Relaxed structures: P4/mmm FePd(001) on Fm-3m Cu(100)

4 cells of FePd(001) on 5 of Cu(100), with [010] along [01-3]; the film is strained by +4.5% and +4.5% in the plane and −5.0% along its normal. The learned potential PET-MAD placed the film on the substrate, for up to three pairs of terminations. DFT then relaxed up to 6 Å on each side of the interface, with the rest of the substrate held and the rest of the film rigid, and the same atoms of each slab alone.

The interface (35 Cu, 16 Fe and 16 Pd atoms), relaxed in r2SCAN+rVV10:
67
Lattice="2.5239 5.0479 0 -5.0479 2.5239 0 0 0 38.4" pbc="T T F"
Cu -2.524 2.523 6.757
Cu 0 2.523 6.757
Cu -2.524 5.047 6.757
Cu 0 5.047 6.757
Cu -2.524 7.57 6.757
Cu -1.263 1.261 8.475
Cu -3.787 3.784 8.475
Cu -1.263 3.784 8.475
Cu 1.261 3.784 8.475
Cu -1.263 6.308 8.475
Cu 0.001 0.001 10.253
Cu -2.523 2.525 10.253
Cu 0.001 2.525 10.253
Cu -2.523 5.049 10.253
Cu 0.001 5.049 10.253
Cu -1.262 1.262 12.006
Cu -3.786 3.786 12.006
Cu -1.262 3.786 12.006
Cu 1.262 3.786 12.006
Cu -1.262 6.31 12.006
Cu -5.047 2.523 13.804
Cu -2.522 2.549 13.769
Cu -0.025 2.525 13.769
Cu -2.498 5.046 13.769
Cu -0.001 5.022 13.769
Cu -1.335 1.295 15.504
Cu 1.229 3.711 15.504
Cu -3.752 3.86 15.505
Cu -1.187 6.276 15.505
Cu -1.262 3.785 15.711
Cu -2.523 7.571 16.93
Cu -0.523 2.181 17.614
Cu -2.866 3.047 17.616
Cu 0.343 4.523 17.615
Cu -1.998 5.39 17.618
Fe 0 0.001 19.286
Fe -2.52 1.26 19.272
Fe -3.785 5.045 19.272
Fe -1.26 3.784 19.361
Pd -0.623 1.888 21.054
Pd -3.158 3.147 21.052
Pd 0.636 4.421 21.052
Pd -1.898 5.682 21.05
Fe -1.261 3.785 22.805
Fe -3.783 5.046 22.806
Fe 0.001 6.308 22.806
Fe -2.523 7.57 22.816
Pd -0.63 1.891 24.576
Pd -3.154 3.153 24.576
Pd 0.632 4.415 24.576
Pd -1.892 5.678 24.576
Fe -1.261 3.784 26.345
Fe -3.784 5.046 26.345
Fe 0.001 6.308 26.345
Fe -2.522 7.57 26.345
Pd -0.63 1.891 28.113
Pd -3.154 3.153 28.113
Pd 0.632 4.415 28.113
Pd -1.892 5.678 28.113
Fe -1.261 3.784 29.881
Fe -3.784 5.046 29.881
Fe 0.001 6.308 29.881
Fe -2.522 7.57 29.881
Pd -0.63 1.891 31.649
Pd -3.154 3.153 31.649
Pd 0.632 4.415 31.649
Pd -1.892 5.678 31.649

The strained slab of P4/mmm FePd(001) alone (16 Fe and 16 Pd atoms), relaxed in r2SCAN+rVV10:
32
Lattice="2.5239 5.0479 0 -5.0479 2.5239 0 0 0 25.6" pbc="T T F"
Fe -2.54 1.471 6.711
Fe -4.87 2.651 6.71
Fe -1.42 3.645 6.695
Fe -3.791 4.837 6.705
Pd 0.632 4.418 8.18
Pd -1.895 5.668 8.259
Pd -0.633 1.895 8.492
Pd -3.155 3.15 8.636
Fe 1.304 2.664 10.141
Fe -1.174 3.906 10.142
Fe 2.438 4.924 10.139
Fe -0.037 6.164 10.143
Pd -0.629 1.891 11.916
Pd -3.153 3.153 11.916
Pd 0.633 4.415 11.916
Pd -1.891 5.677 11.916
Fe -1.26 3.784 13.684
Fe -3.784 5.046 13.684
Fe 0.002 6.308 13.684
Fe -2.522 7.57 13.684
Pd -0.629 1.891 15.452
Pd -3.153 3.153 15.452
Pd 0.633 4.415 15.452
Pd -1.891 5.677 15.452
Fe -1.26 3.784 17.221
Fe -3.784 5.046 17.221
Fe 0.002 6.308 17.221
Fe -2.522 7.57 17.221
Pd -0.629 1.891 18.989
Pd -3.153 3.153 18.989
Pd 0.633 4.415 18.989
Pd -1.891 5.677 18.989

The interface (35 Cu, 16 Fe and 16 Pd atoms), relaxed in r2SCAN+rVV10:
67
Lattice="2.5239 5.0479 0 -5.0479 2.5239 0 0 0 38.4" pbc="T T F"
Cu -2.524 2.523 6.67
Cu 0 2.523 6.67
Cu -2.524 5.047 6.67
Cu 0 5.047 6.67
Cu -2.524 7.57 6.67
Cu -1.263 1.261 8.388
Cu -3.787 3.784 8.388
Cu -1.263 3.784 8.388
Cu 1.261 3.784 8.388
Cu -1.263 6.308 8.388
Cu 0.001 0.001 10.166
Cu -2.523 2.525 10.166
Cu 0.001 2.525 10.166
Cu -2.523 5.049 10.166
Cu 0.001 5.049 10.166
Cu -1.262 1.262 11.92
Cu -3.786 3.786 11.92
Cu -1.262 3.786 11.92
Cu 1.262 3.786 11.92
Cu -1.262 6.31 11.92
Cu -5.043 2.526 13.696
Cu -2.522 2.518 13.694
Cu 0 2.523 13.719
Cu -0.006 5.046 13.696
Cu -2.526 5.053 13.697
Cu -1.28 1.236 15.475
Cu -3.758 3.766 15.474
Cu -1.289 3.8 15.474
Cu 1.278 3.815 15.472
Cu -1.26 6.312 15.496
Cu 0.006 2.521 17.101
Cu -2.458 2.469 17.292
Cu -5.001 2.584 17.278
Cu -0.063 4.986 17.282
Cu -2.581 5.104 17.27
Pd -1.29 6.331 19.245
Pd -2.567 3.814 19.433
Pd 1.239 5.085 19.433
Pd -0.039 2.564 19.508
Fe -1.96 1.9 21.056
Fe -4.425 3.157 21.056
Fe -0.692 4.487 21.055
Fe -3.154 5.738 21.054
Pd -0.034 2.559 22.782
Pd -2.559 3.82 22.801
Pd 1.229 5.083 22.8
Pd -1.297 6.345 22.818
Fe -1.927 1.928 24.568
Fe -4.451 3.19 24.568
Fe -0.665 4.452 24.568
Fe -3.189 5.714 24.568
Pd -0.034 2.559 26.336
Pd -2.558 3.821 26.336
Pd 1.228 5.083 26.336
Pd -1.296 6.345 26.336
Fe -1.927 1.928 28.105
Fe -4.451 3.19 28.105
Fe -0.665 4.452 28.105
Fe -3.189 5.714 28.105
Pd -0.034 2.559 29.873
Pd -2.558 3.821 29.873
Pd 1.228 5.083 29.873
Pd -1.296 6.345 29.873
Fe -1.927 1.928 31.641
Fe -4.451 3.19 31.641
Fe -0.665 4.452 31.641
Fe -3.189 5.714 31.641

The strained slab of P4/mmm FePd(001) alone (16 Fe and 16 Pd atoms), relaxed in r2SCAN+rVV10:
32
Lattice="2.5239 5.0479 0 -5.0479 2.5239 0 0 0 25.6" pbc="T T F"
Pd -0.033 2.56 6.707
Pd -2.557 3.823 6.707
Pd 1.229 5.084 6.707
Pd -1.295 6.346 6.707
Fe -1.926 1.929 8.362
Fe -4.45 3.191 8.362
Fe -0.664 4.453 8.363
Fe -3.188 5.715 8.363
Pd -0.033 2.561 10.169
Pd -2.557 3.822 10.169
Pd 1.229 5.084 10.169
Pd -1.295 6.347 10.169
Fe -1.926 1.929 11.916
Fe -4.45 3.191 11.916
Fe -0.664 4.453 11.916
Fe -3.188 5.715 11.916
Pd -0.033 2.56 13.684
Pd -2.557 3.822 13.684
Pd 1.229 5.084 13.684
Pd -1.295 6.346 13.684
Fe -1.926 1.929 15.452
Fe -4.45 3.191 15.452
Fe -0.664 4.453 15.452
Fe -3.188 5.715 15.452
Pd -0.033 2.56 17.221
Pd -2.557 3.822 17.221
Pd 1.229 5.084 17.221
Pd -1.295 6.346 17.221
Fe -1.926 1.929 18.989
Fe -4.45 3.191 18.989
Fe -0.664 4.453 18.989
Fe -3.188 5.715 18.989
